Relaxed surfaces of Ag3BaF6 (Cmmm)

Miller indices refer to the conventional cell with roughly a = 7.9 Å, b = 11.6 Å, c = 4.1 Å. A slab's termination, or an adsorbate's site, needn't be the most stable one. Unless it was free, the lattice is the bulk crystal's, which may come from another functional.

A (021) slab (12 Ag, 4 Ba and 24 F atoms, net moment 4 μB), relaxed in r2SCAN with the first 20 atoms held:
40
Lattice="7.7661 0 0 -3.883 7.022 0 0 0 27.4163" pbc="T T F"
F -1.547 3.529 11.221
F 1.547 3.529 11.221
F 0 6.898 11.323
Ag 0 2.373 12.047
Ba 3.883 2.373 12.047
Ag -1.942 5.884 12.047
Ag 1.942 5.884 12.047
F 3.883 4.87 12.772
F 1.547 1.217 12.873
F 6.22 1.217 12.873
F -1.547 5.902 14.543
F 1.547 5.902 14.543
F 3.883 2.249 14.644
Ag 1.942 1.235 15.369
Ag 5.825 1.235 15.369
Ag 0 4.746 15.369
Ba 3.883 4.746 15.369
F 0 0.221 16.093
F -1.547 3.59 16.195
F 1.547 3.59 16.195
F 0 4.535 7.987
F 1.619 1.299 8.25
F 6.147 1.299 8.25
Ba 0 6.991 8.707
Ag -1.858 3.543 8.803
Ag 1.858 3.543 8.803
Ag 0 0.076 8.903
F 3.883 2.578 9.421
F -2.309 5.775 9.489
F 2.309 5.775 9.489
F 2.309 1.344 17.927
F 5.457 1.344 17.927
F 3.883 4.542 17.995
Ag 3.883 0.021 18.513
Ag -1.858 3.576 18.613
Ag 1.858 3.576 18.613
Ba 0 0.129 18.709
F -1.619 5.82 19.166
F 1.619 5.82 19.166
F 0 2.585 19.429

A (001) slab (9 Ag, 3 Ba and 18 F atoms, net moment 3 μB), relaxed in r2SCAN with the first 10 atoms held:
30
Lattice="6.9082 0 0 -2.5429 6.4231 0 0 0 26.0053" pbc="T T F"
Ag 0 0 11.982
F 2.044 0.481 11.982
F -0.306 2.078 11.982
Ba 2.183 3.212 11.982
F 4.671 4.345 11.982
F 2.321 5.943 11.982
Ag 3.454 0 14.023
F 3.515 2.306 14.023
Ag -1.271 3.212 14.023
F 0.851 4.117 14.023
Ba 2.183 3.212 7.91
F 2.017 0.547 8.042
F -0.233 2.076 8.042
F 4.599 4.347 8.042
F 2.349 5.876 8.042
Ag 0 0 8.062
F 3.452 2.349 9.893
F 0.914 4.074 9.893
Ag 3.454 0 9.956
Ag -1.271 3.212 9.956
Ag 0 0 15.927
F 2.032 0.51 15.95
F -0.274 2.077 15.95
F 4.639 4.346 15.95
F 2.333 5.913 15.95
Ba 2.183 3.212 16.165
Ag 3.454 0 17.899
Ag -1.271 3.212 17.899
F 3.724 2.164 18.044
F 0.641 4.259 18.044

A (131) slab (12 Ag, 4 Ba and 24 F atoms, net moment 3 μB), relaxed in r2SCAN with the first 17 atoms held:
40
Lattice="8.0241 0 0 -1.6815 8.611 0 0 0 25.6332" pbc="T T F"
Ag 0 0 10.977
Ag 4.012 0 10.977
F 6.264 1.051 11.433
F 2.34 3.787 12.099
F 6.037 4.082 12.086
Ba 0.198 5.476 12.288
Ag 4.21 5.476 12.288
F 2.383 6.87 12.49
F 6.079 7.165 12.477
F 3.837 1.29 13.143
Ag 2.077 2.341 13.599
Ag 6.089 2.341 13.599
F 0.317 3.392 14.054
F 4.417 6.128 14.72
F 0.089 6.422 14.707
Ba 2.274 7.817 14.909
Ag 6.286 7.817 14.909
Ag 0.481 6.425 8.836
F 2.475 7.3 8.812
F 6.382 5.843 9.399
F 3.914 1.678 9.466
Ag 4.386 6.688 9.534
F 0.379 1.548 9.557
Ag 2.181 2.933 9.726
Ba 6.076 3.112 9.709
F 3.816 4.42 9.683
F 0.46 4.259 9.916
F 0.22 7.76 10.842
F 1.743 0.774 14.92
F 6.123 0.672 15.127
F 6.07 3.761 15.956
Ag 4.087 4.531 16.039
Ag 0.115 4.641 16.166
F 2.183 5.371 16.233
F 0.138 0.062 17.273
F 3.991 0.18 17.308
F 3.677 2.884 17.259
Ag 2.006 1.337 17.39
Ba 6.164 1.599 17.473
F 0.393 2.935 17.554

A (041) slab (15 Ag, 5 Ba and 30 F atoms, net moment 2.9 μB), relaxed in r2SCAN with the first 16 atoms held:
50
Lattice="7.7661 0 0 -3.883 9.9649 0 0 0 27.4965" pbc="T T F"
Ag 1.942 0.034 12.575
Ag 5.825 0.034 12.575
F 1.547 2.53 12.569
F 6.22 2.53 12.569
F -1.547 7.504 12.581
F 1.547 7.504 12.581
F 3.883 9.285 13.596
Ag 0 6.689 13.745
Ba 3.883 6.689 13.745
F 3.883 4.093 13.894
F 2.337 0.883 14.922
F 5.43 0.883 14.922
Ag 1.942 3.379 14.915
Ag 5.825 3.379 14.915
F -1.547 5.874 14.909
F 1.547 5.874 14.909
F -2.265 9.557 7.61
F 2.265 9.557 7.61
Ag 3.883 9.349 8.839
Ba 0 9.865 8.815
F 3.883 2.329 9.097
F 0 7.253 9.551
Ag -1.965 6.839 10.283
Ag 1.965 6.839 10.283
F -2.361 9.081 10.294
F 2.361 9.081 10.294
F -1.494 4.735 10.814
F 1.494 4.735 10.814
F 3.883 6.131 11.111
Ba 3.883 3.309 11.302
F 3.883 0.641 11.506
Ag 0 3.608 11.698
Ba 0 0.186 16.031
F 0 2.83 16.055
F 3.883 7.444 16.275
Ag 3.883 1.161 16.436
Ag -1.902 6.851 17.206
Ag 1.902 6.851 17.206
F 2.23 4.631 17.351
F 5.536 4.631 17.351
F -1.718 9.073 17.496
F 1.718 9.073 17.496
Ag 3.883 3.379 18.208
F 0 6.384 18.191
F 0 1.12 18.454
Ba 0 3.754 18.497
Ag 2.372 0.829 18.706
Ag 5.394 0.829 18.706
F 2.191 2.711 19.65
F 5.575 2.711 19.65
